Relaxed point defects in Bi12GeO20 (I23)

Each is one defect in a periodic cell, named by the atoms that it adds and removes. Nearby atoms may have rearranged, and its site needn't be the most stable one. Unless it was free, the lattice is the bulk crystal's, which may come from another functional.

Bi in place of one O atom (Bi25Ge2O39, charge -2, atomic moments summing to 0.7 μB), loosely relaxed in r2SCAN:
66
Lattice="0 0 -10.1914 0 10.1914 0 10.1914 0 0" pbc="T T T"
Ge 0.016 0.02 -10.176
Bi 8.585 3.22 -10.07
Bi 1.722 7.083 -10.082
O 6.405 7.612 -10.093
O 1.03 1.046 -9.153
O 9.226 9.127 -9.155
O 7.652 4.969 -8.898
O 2.498 5.55 -8.791
Bi 7.074 0.11 -8.468
Bi 5.431 3.339 -8.544
Bi 5.147 6.933 -8.393
O 8.33 1.935 -8.279
O 1.9 8.352 -8.27
Bi 3.283 10.174 -8.215
O 9.881 6.676 -7.79
O 5.529 1.39 -7.691
O 10.1 3.984 -7.655
O 4.965 8.863 -7.582
Bi 2.92 2.94 -7.269
O 6.964 7.105 -7.138
Bi 0.116 8.59 -6.977
Bi 10.172 1.984 -6.92
Bi 8.327 5.343 -6.919
Bi 1.641 5.43 -6.847
O 7.734 9.99 -6.488
O 6.144 4.138 -6.226
O 2.547 10.108 -6.213
O 3.964 6.145 -6.053
Bi 6.826 8.335 -5.312
O 8.876 2.611 -5.215
O 1.296 7.659 -5.227
Ge 5.057 5.059 -5.136
Bi 6.945 1.804 -5.038
O 8.782 7.586 -5.035
Bi 3.275 8.331 -4.853
Bi 3.354 1.639 -4.775
O 1.411 2.493 -4.648
O 6.094 6.094 -4.105
O 4.14 3.97 -4.046
O 7.619 0.101 -3.787
O 2.41 9.894 -3.522
Bi 8.348 4.875 -3.363
Bi 1.81 5.148 -3.259
Bi 9.989 8.347 -3.341
O 7.107 3.053 -3.222
Bi 0.118 1.717 -3.116
O 3.052 6.971 -3.087
O 0.104 6.402 -2.581
O 5.162 8.782 -2.607
O 4.966 1.299 -2.541
O 10.002 3.702 -2.459
O 8.16 8.159 -2.033
Bi 5.34 3.277 -1.863
Bi 4.881 6.828 -1.855
O 1.93 1.903 -1.844
Bi 6.858 9.985 -1.844
Bi 3.226 0.124 -1.609
O 7.595 5.157 -1.41
O 2.627 4.966 -1.331
O 1.038 9.232 -1.068
O 9.119 1.037 -0.964
O 6.671 2.411 -0.303
Bi 8.351 6.853 -0.204
O 3.709 7.73 -0.194
O 3.984 2.535 -0.088
Bi 1.986 3.28 -0.026

Bi in place of one O atom (Bi25Ge2O39, charge -4, atomic moments summing to 0.7 μB), loosely relaxed in r2SCAN:
66
Lattice="0 0 -10.1914 0 10.1914 0 10.1914 0 0" pbc="T T T"
Ge 0.019 0.022 -10.173
Bi 1.98 3.301 -10.168
Bi 8.613 3.221 -10.062
Bi 1.713 7.068 -10.071
O 6.41 7.627 -10.071
O 1.035 1.049 -9.151
O 9.213 9.136 -9.165
O 7.648 4.968 -8.903
O 2.518 5.556 -8.774
Bi 5.44 3.372 -8.58
Bi 7.061 0.124 -8.479
Bi 5.124 6.929 -8.393
O 8.382 1.902 -8.292
O 1.888 8.398 -8.303
Bi 3.301 0.035 -8.222
O 9.827 6.704 -7.85
O 5.542 1.415 -7.674
O 10.108 3.987 -7.717
O 4.937 8.873 -7.566
Bi 2.961 2.977 -7.22
O 6.925 7.087 -7.106
Bi 0.123 8.615 -6.976
Bi 0.032 1.973 -6.9
Bi 8.349 5.358 -6.925
Bi 1.603 5.445 -6.82
O 7.715 9.978 -6.489
O 6.145 4.139 -6.23
O 2.482 10.115 -6.21
O 3.962 6.145 -6.053
Bi 6.809 8.342 -5.299
O 8.883 2.621 -5.243
O 1.291 7.653 -5.224
Bi 6.937 1.803 -5.057
Ge 5.055 5.055 -5.14
O 8.771 7.565 -5.028
Bi 3.378 1.604 -4.768
Bi 3.268 8.351 -4.837
O 1.428 2.511 -4.636
O 6.091 6.09 -4.108
O 4.142 3.966 -4.046
O 7.632 0.122 -3.781
O 2.352 9.842 -3.493
Bi 8.357 4.889 -3.379
Bi 9.993 8.356 -3.351
O 7.091 3.085 -3.259
Bi 1.808 5.126 -3.266
Bi 0.128 1.706 -3.129
O 3.085 6.933 -3.104
O 0.125 6.407 -2.566
O 5.167 8.771 -2.626
O 4.968 1.294 -2.545
O 9.99 3.701 -2.476
O 8.169 8.168 -2.024
O 1.898 1.891 -1.799
Bi 5.357 3.271 -1.842
Bi 4.893 6.812 -1.848
Bi 6.847 9.99 -1.833
Bi 3.227 0.131 -1.582
O 7.574 5.164 -1.421
O 2.644 4.937 -1.324
O 1.027 9.218 -1.061
O 9.128 1.027 -0.978
O 6.701 2.356 -0.352
Bi 8.359 6.844 -0.199
O 3.708 7.715 -0.208
O 3.986 2.472 -0.08

Bi in place of one Ge atom (Bi25GeO40, charge -1), loosely relaxed in r2SCAN:
66
Lattice="0 0 -10.1914 0 10.1914 0 10.1914 0 0" pbc="T T T"
O 3.759 2.588 -10.079
Bi 8.392 3.265 -10.121
Bi 1.802 6.927 -10.113
O 6.435 7.604 -10.087
O 1.278 1.273 -8.894
O 8.906 8.901 -8.88
O 7.623 4.978 -8.817
O 2.577 5.209 -8.809
Bi 6.932 0.082 -8.394
O 8.377 1.819 -8.383
O 1.824 8.37 -8.375
Bi 3.26 10.112 -8.391
Bi 4.944 3.326 -8.343
Bi 5.249 6.872 -8.348
O 5.228 1.383 -7.622
O 0.112 3.763 -7.599
O 10.088 6.424 -7.594
O 4.973 8.816 -7.625
O 3.13 3.123 -7.056
O 7.062 7.063 -7.053
Bi 10.108 1.793 -6.937
Bi 1.853 4.943 -6.866
Bi 8.343 5.246 -6.874
Bi 0.088 8.397 -6.934
O 2.597 0.105 -6.422
O 7.599 10.094 -6.424
O 6.127 4.066 -6.132
O 4.061 6.125 -6.133
Bi 3.323 1.845 -5.237
O 8.811 2.574 -5.221
O 1.38 7.622 -5.218
Bi 6.871 8.352 -5.239
Ge 5.094 5.096 -5.1
Bi 6.863 1.856 -4.955
O 1.379 2.569 -4.963
O 8.815 7.633 -4.957
Bi 3.329 8.334 -4.946
O 4.062 4.062 -4.071
O 6.124 6.129 -4.07
O 7.59 0.115 -3.765
O 2.598 10.074 -3.764
Bi 0.063 1.797 -3.265
Bi 8.341 4.958 -3.33
Bi 1.844 5.234 -3.322
Bi 10.128 8.399 -3.262
O 7.042 3.152 -3.144
O 3.145 7.041 -3.137
O 4.962 1.382 -2.57
O 10.08 3.769 -2.6
O 0.107 6.428 -2.597
O 5.228 8.809 -2.571
Bi 5.231 3.327 -1.854
Bi 4.961 6.864 -1.852
Bi 3.258 0.073 -1.793
O 1.791 1.794 -1.799
O 8.401 8.405 -1.798
Bi 6.931 10.122 -1.794
O 2.562 4.951 -1.379
O 7.627 5.243 -1.386
O 8.863 1.331 -1.311
O 1.329 8.869 -1.295
O 6.415 2.612 -0.109
Bi 1.789 3.255 -0.072
Bi 8.406 6.939 -0.08
O 3.777 7.581 -0.102
Bi 10.183 10.19 -0.025

Ge in place of one O atom (Bi24Ge3O39, charge +2), loosely relaxed in r2SCAN:
66
Lattice="0 0 -10.1914 0 10.1914 0 10.1914 0 0" pbc="T T T"
Ge 10.155 0.022 -10.188
O 3.74 2.581 -10.051
Bi 1.854 7.008 -10.052
O 6.489 7.763 -10.123
O 9.175 9.141 -9.171
O 0.915 1.153 -9.146
O 7.547 5.024 -8.926
O 2.619 5.236 -8.867
Bi 5.291 6.973 -8.487
Bi 7.045 0.252 -8.397
O 8.352 2.097 -8.427
Bi 4.967 3.321 -8.382
Bi 3.325 10.068 -8.334
O 2.054 8.181 -8.184
Ge 10.173 2.415 -8.022
O 5.273 1.374 -7.663
O 10.11 6.233 -7.73
O 5.042 8.895 -7.66
O 3.155 3.099 -7.063
O 7.116 7.109 -7.11
Bi 0.164 8.175 -7.026
Bi 2.034 4.963 -6.874
Bi 8.202 5.245 -6.95
O 2.522 0.144 -6.409
O 7.793 10.185 -6.44
O 3.916 6.035 -6.198
O 6.166 4.15 -6.139
Bi 10.075 0.931 -5.835
Bi 6.892 8.404 -5.276
Bi 3.316 1.869 -5.188
O 1.341 7.581 -5.223
Ge 5.056 5.122 -5.137
O 8.831 2.541 -5.04
O 8.808 7.613 -4.955
O 1.326 2.47 -4.879
Bi 3.271 8.39 -4.924
Bi 6.843 1.895 -4.803
O 6.024 6.262 -4.167
O 4.057 4.061 -4.112
O 7.617 0.132 -3.731
O 2.52 10.058 -3.719
Bi 8.366 4.986 -3.339
Bi 1.795 5.347 -3.316
Bi 10.021 8.442 -3.319
O 3.075 7.136 -3.104
Bi 0.153 1.851 -2.956
O 7.067 3.176 -3.021
O 4.952 1.378 -2.629
O 0.083 6.491 -2.554
O 5.214 8.852 -2.625
O 10.055 3.86 -2.405
O 8.225 8.276 -2.002
O 2.066 2.052 -1.943
Bi 5.136 3.321 -1.867
Bi 4.945 6.897 -1.917
Bi 3.277 0.157 -1.784
Bi 6.892 10.021 -1.782
O 2.614 5.074 -1.392
O 7.553 5.359 -1.44
O 9.122 1.065 -1.016
O 1.096 9.272 -0.984
O 6.352 2.578 -0.161
Bi 1.858 3.428 -0.187
Bi 8.431 7.005 -0.224
Bi 8.257 3.414 -0.091
O 3.809 7.705 -0.135

Ge in place of one O atom (Bi24Ge3O39, charge +4), loosely relaxed in r2SCAN:
66
Lattice="0 0 -10.1914 0 10.1914 0 10.1914 0 0" pbc="T T T"
Bi 1.9 6.824 -10.153
Bi 8.277 3.292 -10.143
O 6.46 7.706 -10.127
O 3.393 2.273 -9.536
O 9.122 9.106 -9.262
O 0.841 1.03 -9.215
O 7.621 4.975 -8.929
O 2.661 5.177 -8.87
Bi 6.858 0.15 -8.488
Bi 4.983 3.373 -8.475
Bi 3.338 0.165 -8.364
Bi 5.216 7.042 -8.444
O 8.133 2.097 -8.238
O 2.044 7.772 -7.999
O 5.168 1.401 -7.712
O 9.967 6.376 -7.707
O 5.07 8.99 -7.666
O 0.778 3.27 -7.411
O 7.088 7.092 -7.159
Bi 9.844 1.462 -7.11
Bi 1.917 5.776 -6.959
Bi 0.04 8.359 -7.028
Bi 8.184 5.256 -6.922
O 2.398 0.95 -6.644
Ge 2.351 2.857 -6.588
O 7.673 10.09 -6.562
O 6.078 4.145 -6.324
O 4.04 6.24 -6.003
O 9.022 2.51 -5.269
O 1.358 7.715 -5.251
Bi 6.897 8.374 -5.327
Ge 5.138 5.098 -5.147
O 8.872 7.661 -5.111
Bi 7.065 1.845 -5.049
Bi 3.358 8.268 -4.766
O 1.864 2.626 -4.693
Bi 3.771 1.605 -4.478
O 4.271 3.942 -4.076
O 6.196 6.098 -4.129
O 7.647 0.096 -3.868
O 2.576 10.11 -3.602
Bi 10.049 8.337 -3.352
Bi 8.425 4.932 -3.347
Bi 1.812 5.11 -3.263
Bi 0.222 1.737 -3.237
O 7.131 3.052 -3.128
O 3.102 7.036 -3.063
O 5.19 8.885 -2.687
O 10.127 3.711 -2.576
O 0.096 6.378 -2.616
O 4.666 1.568 -2.48
O 8.186 8.176 -2.068
Bi 5.359 3.523 -1.979
Bi 5.038 6.962 -1.877
Bi 7 9.998 -1.892
O 1.867 1.877 -1.756
Bi 3.118 0.095 -1.541
O 7.616 5.169 -1.415
O 2.563 4.86 -1.319
O 9.123 0.923 -1.237
O 1.098 9.154 -1.07
Bi 8.407 6.933 -0.201
O 3.794 7.686 -0.177
O 6.272 2.621 -0.08
Ge 10.136 10.144 -0.121
Bi 1.618 3.222 -0.008

Ge in place of one O atom (Bi24Ge3O39, charge +6), loosely relaxed in r2SCAN:
66
Lattice="0 0 -10.1914 0 10.1914 0 10.1914 0 0" pbc="T T T"
Bi 8.303 3.151 -10.052
Bi 1.843 6.806 -10.112
O 6.469 7.634 -10.053
O 3.031 2.243 -9.546
O 7.518 5.007 -8.854
O 2.555 5.188 -8.869
O 9.366 9.462 -8.877
Bi 3.331 9.6 -8.727
Bi 5.327 6.805 -8.381
Bi 6.809 0.083 -8.344
Bi 5.188 3.282 -8.331
O 7.988 2.122 -8.144
O 2.045 7.986 -8.071
Ge 2.245 2.246 -7.951
O 0.649 3.031 -7.948
O 10.014 6.341 -7.751
O 5.19 1.325 -7.63
O 4.988 8.774 -7.631
O 2.244 0.65 -7.165
O 7.112 7.119 -7.046
Bi 0.135 8.305 -7.042
Bi 9.605 1.469 -6.855
O 3.287 3.288 -6.903
Bi 1.856 5.185 -6.915
Bi 8.198 5.279 -6.867
O 7.624 10.145 -6.395
O 6.069 4.171 -6.347
O 3.841 6.066 -6.017
O 8.771 2.561 -5.198
Ge 5.032 5.031 -5.156
O 1.336 7.517 -5.184
Bi 6.846 8.376 -5.166
Bi 3.276 1.856 -5.006
O 1.313 2.543 -5.012
Bi 6.8 1.809 -4.862
Bi 3.327 8.198 -4.918
O 8.731 7.551 -4.768
O 4.17 3.841 -4.121
O 6.059 6.056 -4.133
O 2.442 10.011 -3.853
O 7.633 0.14 -3.718
Bi 0.075 1.842 -3.383
Bi 1.81 5.33 -3.386
Bi 10.166 8.384 -3.413
Bi 8.373 5.021 -3.343
O 7.114 3.146 -3.077
O 3.148 7.112 -3.077
O 5.007 1.333 -2.672
O 10.143 3.791 -2.568
O 0.14 6.473 -2.557
O 5.433 8.723 -2.644
O 2.121 2.044 -2.211
Bi 5.275 3.32 -1.99
Bi 3.149 0.136 -1.891
Bi 5.024 6.844 -1.816
Bi 6.779 10.161 -1.807
O 7.55 5.43 -1.462
O 2.558 4.99 -1.418
O 8.769 8.771 -1.422
O 9.471 1.317 -0.821
O 1.316 9.366 -0.726
Bi 1.464 3.33 -0.594
Ge 9.839 9.838 -0.353
O 6.341 2.439 -0.175
Bi 8.384 6.782 -0.025
O 3.793 7.622 -0.048

Ge in place of one O atom (Bi24Ge3O39, charge -2), relaxed in r2SCAN:
66
Lattice="0 0 -10.1914 0 10.1914 0 10.1914 0 0" pbc="T T T"
Bi 1.963 3.266 -10.176
O 6.406 7.608 -10.119
Bi 8.526 3.224 -10.049
Bi 1.728 7.058 -10.038
O 1.006 1.016 -9.185
O 9.191 9.108 -9.18
O 7.698 4.998 -8.902
O 2.541 5.48 -8.806
Bi 7.055 0.156 -8.462
Bi 5.209 3.355 -8.383
Bi 5.165 6.957 -8.392
O 1.931 8.343 -8.255
Bi 3.267 0.019 -8.233
O 8.33 1.947 -8.25
O 9.941 6.64 -7.787
O 5.47 1.381 -7.646
O 10.128 3.962 -7.615
O 4.987 8.893 -7.629
Ge 2.835 2.837 -7.36
O 7.001 7.115 -7.159
Bi 0.137 8.528 -6.97
Bi 0.024 1.963 -6.93
Bi 8.382 5.343 -6.935
Bi 1.806 5.205 -6.834
O 7.716 10.014 -6.488
O 6.135 4.09 -6.171
O 2.583 10.131 -6.233
O 4.019 6.13 -6.104
Bi 6.836 8.337 -5.332
O 8.905 2.561 -5.196
O 1.291 7.702 -5.2
Ge 5.076 5.076 -5.118
Bi 3.365 1.81 -4.991
Bi 6.964 1.802 -5.025
O 8.788 7.61 -5.044
Bi 3.259 8.385 -4.856
O 1.389 2.541 -4.718
O 4.091 4.02 -4.061
O 6.106 6.108 -4.088
O 7.61 0.074 -3.787
O 2.412 9.945 -3.558
Bi 8.345 4.855 -3.353
Bi 9.983 8.353 -3.324
O 7.119 3.029 -3.186
Bi 1.806 5.167 -3.234
Bi 0.159 1.727 -3.138
O 3.032 7.006 -3.079
O 0.077 6.405 -2.584
O 5.152 8.786 -2.586
O 4.995 1.292 -2.496
O 10.022 3.703 -2.475
O 8.151 8.15 -2.043
O 1.946 1.935 -1.856
Bi 4.858 6.838 -1.855
Bi 5.341 3.258 -1.81
Bi 6.872 9.981 -1.84
Bi 3.227 0.141 -1.669
O 7.615 5.148 -1.405
O 2.569 4.991 -1.298
O 1.013 9.196 -1.089
O 9.101 1.014 -1.001
O 6.634 2.414 -0.244
Bi 8.355 6.869 -0.209
O 3.706 7.715 -0.174
O 3.964 2.582 -0.064
Ge 10.178 10.182 -0.015

Ge in place of one O atom (Bi24Ge3O39, charge -4), loosely relaxed in r2SCAN:
66
Lattice="0 0 -10.1914 0 10.1914 0 10.1914 0 0" pbc="T T T"
Bi 1.958 3.276 -10.113
Bi 1.709 7.053 -10.05
O 6.404 7.614 -10.09
Bi 8.544 3.215 -10.03
O 1.001 1.008 -9.183
O 9.169 9.103 -9.199
O 7.655 4.972 -8.914
O 2.541 5.51 -8.793
Bi 7.047 0.145 -8.482
Bi 5.195 3.368 -8.435
Bi 5.122 6.958 -8.4
O 8.368 1.892 -8.277
O 1.905 8.378 -8.309
Bi 3.276 0.084 -8.24
O 9.845 6.67 -7.852
O 10.112 3.945 -7.727
O 5.502 1.399 -7.65
O 4.936 8.889 -7.588
Ge 2.861 2.874 -7.324
O 6.926 7.063 -7.113
Bi 0.155 8.546 -6.978
Bi 0.088 1.956 -6.918
Bi 8.378 5.344 -6.95
Bi 1.756 5.199 -6.826
O 7.702 9.972 -6.499
O 2.459 10.117 -6.251
O 6.104 4.101 -6.234
O 3.957 6.106 -6.089
Bi 6.812 8.328 -5.314
O 8.897 2.601 -5.242
O 1.275 7.659 -5.216
Bi 6.966 1.792 -5.063
Ge 5.046 5.046 -5.145
Bi 3.372 1.753 -5.004
O 8.762 7.556 -5.039
Bi 3.239 8.383 -4.848
O 1.405 2.53 -4.683
O 4.102 3.957 -4.085
O 6.079 6.075 -4.114
O 7.621 0.1 -3.786
O 2.342 9.855 -3.523
Bi 8.335 4.875 -3.376
O 7.067 3.076 -3.258
Bi 9.984 8.356 -3.343
Bi 1.793 5.125 -3.234
Bi 0.146 1.704 -3.141
O 3.077 6.93 -3.128
O 0.104 6.405 -2.574
O 5.154 8.762 -2.633
O 4.974 1.278 -2.533
O 9.979 3.691 -2.488
O 8.141 8.142 -2.048
Bi 4.879 6.811 -1.862
O 1.889 1.907 -1.814
Bi 5.342 3.244 -1.812
Bi 6.85 9.983 -1.837
Bi 3.218 0.158 -1.647
O 7.56 5.153 -1.428
O 2.611 4.937 -1.306
O 0.988 9.175 -1.091
O 9.096 0.992 -1.016
O 6.663 2.353 -0.327
Bi 8.355 6.849 -0.205
O 3.695 7.701 -0.215
O 3.942 2.457 -0.075
Ge 10.172 10.175 -0.016

Ge in place of one O atom (Bi24Ge3O39, charge +3, atomic moments summing to 0.7 μB), loosely relaxed in r2SCAN:
66
Lattice="0 0 -10.1914 0 10.1914 0 10.1914 0 0" pbc="T T T"
O 3.741 2.602 -10.053
O 6.491 7.771 -10.127
Bi 1.856 7.024 -10.042
O 9.15 9.089 -9.194
O 0.903 1.034 -9.12
O 7.556 5.015 -8.925
O 2.647 5.252 -8.854
O 8.416 2.074 -8.459
Bi 5.295 6.98 -8.497
Bi 7.009 0.217 -8.387
Bi 4.98 3.333 -8.379
Bi 3.322 10.065 -8.335
O 2.061 8.182 -8.171
Ge 0.006 2.322 -8.117
O 5.278 1.386 -7.655
O 10.127 6.217 -7.716
O 5.077 8.916 -7.679
O 3.152 3.116 -7.068
O 7.125 7.106 -7.113
Bi 0.16 8.167 -7.014
Bi 8.2 5.246 -6.943
Bi 2.097 5.013 -6.845
O 2.514 0.155 -6.41
O 7.785 10.178 -6.438
O 3.953 6.064 -6.19
O 6.17 4.146 -6.128
Bi 10.058 0.997 -5.803
Bi 6.892 8.394 -5.275
Bi 3.316 1.875 -5.2
O 1.348 7.58 -5.219
O 8.795 2.56 -5.098
Ge 5.07 5.125 -5.122
O 8.811 7.611 -4.955
O 1.314 2.459 -4.877
Bi 3.271 8.409 -4.914
Bi 6.811 1.89 -4.811
O 4.042 4.076 -4.116
O 6.05 6.248 -4.145
O 7.628 0.139 -3.743
O 2.508 10.08 -3.717
Bi 8.341 4.992 -3.351
Bi 1.791 5.364 -3.318
Bi 10.01 8.431 -3.305
O 3.076 7.138 -3.1
O 7.067 3.166 -3.028
Bi 0.155 1.862 -2.893
O 4.941 1.383 -2.636
O 5.202 8.869 -2.62
O 0.077 6.494 -2.545
O 10.035 3.863 -2.389
O 8.222 8.279 -2.002
O 2.039 2.056 -1.888
Bi 5.13 3.328 -1.879
Bi 4.947 6.91 -1.908
Bi 3.289 0.15 -1.785
Bi 6.891 10.031 -1.793
O 2.616 5.075 -1.39
O 7.529 5.349 -1.446
O 9.146 1.048 -1.029
O 1.083 9.22 -1.01
O 6.343 2.589 -0.162
Bi 1.88 3.477 -0.171
Bi 8.431 7.004 -0.221
Bi 8.23 3.451 -0.14
O 3.809 7.724 -0.13
Ge 10.133 10.145 -0.025

Ge in place of one O atom (Bi24Ge3O39, charge +5, atomic moments summing to 0.7 μB), loosely relaxed in r2SCAN:
66
Lattice="0 0 -10.1914 0 10.1914 0 10.1914 0 0" pbc="T T T"
Bi 8.319 3.313 -10.176
Bi 1.911 6.813 -10.137
O 6.454 7.717 -10.131
O 3.42 2.314 -9.517
O 9.125 9.122 -9.261
O 0.865 1.036 -9.207
O 7.609 4.953 -8.933
O 2.677 5.155 -8.862
Bi 5.109 3.389 -8.575
Bi 6.834 0.105 -8.508
Bi 3.349 0.251 -8.387
Bi 5.207 7.047 -8.444
O 8.078 2.088 -8.282
O 2.059 7.731 -7.964
O 5.174 1.428 -7.748
O 10.001 6.33 -7.673
O 5.065 9.01 -7.68
O 0.641 3.266 -7.38
O 7.106 7.094 -7.171
Bi 9.714 1.385 -7.149
Bi 1.959 5.77 -6.952
Bi 0.035 8.317 -7.002
Bi 8.177 5.237 -6.92
O 2.419 1.04 -6.636
O 7.672 10.091 -6.581
Ge 2.091 2.834 -6.459
O 6.058 4.143 -6.361
O 4.044 6.248 -6
O 9.014 2.458 -5.294
Bi 6.904 8.357 -5.33
Ge 5.152 5.1 -5.163
O 1.368 7.67 -5.249
O 8.882 7.653 -5.102
Bi 7.055 1.835 -5.041
Bi 3.365 8.257 -4.769
O 1.862 2.656 -4.648
Bi 3.805 1.597 -4.475
O 4.277 3.929 -4.112
O 6.208 6.097 -4.144
O 7.656 0.088 -3.868
O 2.59 10.124 -3.608
Bi 8.438 4.946 -3.343
Bi 1.809 5.14 -3.254
Bi 10.047 8.339 -3.337
Bi 0.171 1.723 -3.156
O 7.148 3.054 -3.141
O 3.105 7.046 -3.059
O 5.187 8.904 -2.675
O 0.092 6.384 -2.591
O 4.677 1.577 -2.489
O 10.119 3.715 -2.543
O 8.189 8.176 -2.066
Bi 5.374 3.546 -2.022
Bi 5.038 6.978 -1.865
Bi 6.996 9.996 -1.894
O 1.877 1.872 -1.754
Bi 3.121 0.069 -1.541
O 7.626 5.17 -1.41
O 2.578 4.871 -1.317
O 9.161 0.929 -1.243
O 1.113 9.146 -1.064
Bi 8.405 6.949 -0.197
O 3.795 7.694 -0.17
O 6.303 2.624 -0.131
Ge 10.162 10.145 -0.11
Bi 1.646 3.241 -0.019

Ge in place of one O atom (Bi24Ge3O39, charge -1, atomic moments summing to 0.8 μB), loosely relaxed in r2SCAN:
66
Lattice="0 0 -10.1914 0 10.1914 0 10.1914 0 0" pbc="T T T"
O 3.93 2.67 -10.125
Bi 1.725 7.071 -10.069
O 6.395 7.614 -10.126
Bi 8.522 3.235 -10.047
O 0.98 1.028 -9.202
O 9.169 9.119 -9.197
O 7.627 4.945 -8.857
O 2.538 5.471 -8.857
Bi 7.036 0.135 -8.443
Bi 5.312 3.365 -8.368
Bi 5.159 6.971 -8.398
O 1.934 8.331 -8.258
Bi 3.241 0.019 -8.241
O 8.305 1.955 -8.243
O 9.97 6.61 -7.788
O 5.471 1.405 -7.628
O 10.131 3.949 -7.607
O 4.986 8.909 -7.634
Ge 2.826 2.812 -7.331
O 7.011 7.123 -7.175
Bi 10.172 1.939 -6.96
Bi 0.135 8.513 -6.977
Bi 1.809 5.211 -6.893
Bi 8.375 5.346 -6.914
O 7.718 10.019 -6.476
O 2.592 10.128 -6.234
O 6.175 4.086 -6.147
O 4.031 6.115 -6.103
Bi 6.834 8.33 -5.331
O 8.922 2.537 -5.175
O 1.295 7.663 -5.229
Ge 5.086 5.062 -5.11
O 8.788 7.598 -5.054
Bi 3.42 1.742 -4.976
Bi 6.977 1.788 -4.99
Bi 3.26 8.354 -4.876
O 1.456 2.518 -4.79
O 6.107 6.104 -4.08
O 4.119 3.995 -4.049
O 7.619 0.052 -3.775
O 2.449 9.973 -3.586
Bi 8.34 4.852 -3.335
Bi 1.798 5.181 -3.274
Bi 9.978 8.348 -3.336
Bi 0.2 1.738 -3.167
O 7.118 3.017 -3.133
O 3.019 7.025 -3.078
O 0.071 6.4 -2.599
O 5.15 8.793 -2.584
O 4.976 1.298 -2.458
O 10.056 3.709 -2.499
O 8.16 8.142 -2.03
O 1.988 1.963 -1.867
Bi 4.85 6.842 -1.861
Bi 5.313 3.269 -1.819
Bi 6.877 9.966 -1.83
Bi 3.215 0.115 -1.666
O 7.627 5.137 -1.378
O 2.555 4.996 -1.335
O 0.998 9.215 -1.109
O 9.087 1.043 -1.029
Bi 8.345 6.879 -0.2
O 3.7 7.735 -0.188
O 6.571 2.503 -0.133
Ge 10.154 0.004 -0.036
Bi 1.93 3.302 -0.029

Ge in place of one O atom (Bi24Ge3O39, charge -3, atomic moments summing to 0.7 μB), loosely relaxed in r2SCAN:
66
Lattice="0 0 -10.1914 0 10.1914 0 10.1914 0 0" pbc="T T T"
Bi 1.959 3.261 -10.142
Bi 1.712 7.054 -10.051
O 6.399 7.612 -10.102
Bi 8.532 3.212 -10.042
O 1.001 1.009 -9.185
O 9.171 9.109 -9.189
O 7.659 4.976 -8.913
O 2.541 5.495 -8.804
Bi 7.049 0.144 -8.476
Bi 5.192 3.351 -8.411
Bi 5.131 6.953 -8.401
O 8.346 1.91 -8.271
O 1.909 8.357 -8.29
Bi 3.262 0.055 -8.237
O 9.879 6.655 -7.832
O 10.114 3.947 -7.691
O 5.485 1.384 -7.647
O 4.947 8.883 -7.605
Ge 2.85 2.855 -7.34
O 6.949 7.077 -7.135
Bi 8.372 5.339 -6.952
Bi 0.142 8.535 -6.981
Bi 0.06 1.957 -6.932
Bi 1.777 5.197 -6.839
O 7.704 9.981 -6.498
O 6.111 4.094 -6.219
O 2.499 10.118 -6.249
O 3.972 6.11 -6.096
Bi 6.817 8.323 -5.327
O 8.892 2.584 -5.231
O 1.276 7.664 -5.216
Bi 6.96 1.791 -5.055
Ge 5.051 5.05 -5.141
Bi 3.358 1.777 -5.007
O 8.768 7.571 -5.042
Bi 3.238 8.375 -4.856
O 1.392 2.535 -4.7
O 4.095 3.971 -4.08
O 6.083 6.08 -4.11
O 7.617 0.089 -3.791
O 2.363 9.886 -3.54
Bi 8.33 4.86 -3.368
Bi 9.979 8.344 -3.339
O 7.081 3.053 -3.234
Bi 1.794 5.134 -3.239
Bi 0.144 1.71 -3.141
O 3.055 6.953 -3.114
O 0.092 6.4 -2.577
O 5.151 8.767 -2.62
O 4.975 1.279 -2.53
O 9.989 3.691 -2.484
O 8.139 8.139 -2.05
Bi 4.864 6.818 -1.867
O 1.906 1.912 -1.836
Bi 5.336 3.241 -1.819
Bi 6.854 9.977 -1.847
Bi 3.214 0.145 -1.66
O 7.575 5.149 -1.421
O 2.592 4.948 -1.31
O 0.998 9.177 -1.084
O 9.102 1.002 -1.015
O 6.647 2.371 -0.297
Bi 8.345 6.853 -0.21
O 3.694 7.704 -0.206
O 3.946 2.496 -0.075
Ge 10.172 10.176 -0.016

Ge in place of one Bi atom (Bi23Ge3O40, charge +1), loosely relaxed in r2SCAN:
66
Lattice="0 0 -10.1914 0 10.1914 0 10.1914 0 0" pbc="T T T"
O 6.457 7.666 -10.172
Bi 8.303 3.409 -10.006
Bi 1.844 6.904 -9.996
O 3.701 2.507 -9.931
O 8.856 9.495 -9.816
O 0.932 1.099 -9.39
O 7.635 5.064 -8.853
O 2.588 5.125 -8.747
Bi 6.841 0.302 -8.481
Bi 5.343 6.929 -8.414
Bi 3.276 10.05 -8.327
O 8.071 2.113 -8.182
O 2.081 8.163 -8.168
Bi 4.769 3.338 -8.142
O 10.128 6.475 -7.665
O 5 8.867 -7.673
O 0.041 3.78 -7.556
O 5.117 1.355 -7.53
O 7.179 7.203 -7.222
O 2.928 3.036 -6.891
Bi 8.385 5.348 -6.902
Bi 0.27 8.405 -6.891
Bi 9.764 1.829 -6.848
Bi 1.786 4.958 -6.818
O 7.7 10.158 -6.575
O 2.51 0.039 -6.373
O 6.036 4.04 -6.083
O 4.016 6.094 -6.047
Bi 6.981 8.472 -5.371
O 8.617 2.758 -5.306
O 1.404 7.615 -5.238
Bi 3.097 1.678 -5.057
O 8.931 7.721 -5.103
Ge 5.055 5.07 -5.008
Bi 3.406 8.234 -4.957
Bi 6.743 1.931 -4.923
O 1.012 1.998 -4.551
O 4.028 4.047 -3.959
O 6.165 6.076 -4.026
O 7.568 0.092 -3.906
O 2.657 9.925 -3.674
Bi 8.304 4.854 -3.322
Bi 10.106 8.41 -3.315
Bi 1.883 5.267 -3.232
O 6.983 3.118 -3.066
O 3.175 7.037 -3.117
Ge 0.536 2.057 -2.825
O 0.139 6.453 -2.557
O 4.978 1.296 -2.503
O 10.073 3.655 -2.458
O 5.236 8.828 -2.488
O 8.173 8.141 -2.185
O 9.71 0.862 -1.898
O 2.096 2.013 -1.932
Bi 7.008 10.012 -1.917
Bi 5.149 3.246 -1.754
Bi 5.023 6.832 -1.825
Bi 3.385 10.172 -1.742
O 2.58 4.982 -1.281
O 7.689 5.236 -1.34
O 1.164 8.973 -1.027
Ge 0.108 0.032 -0.329
Bi 8.452 7.072 -0.285
O 6.404 2.576 -0.057
O 3.79 7.612 -0.132
Bi 1.788 3.279 0
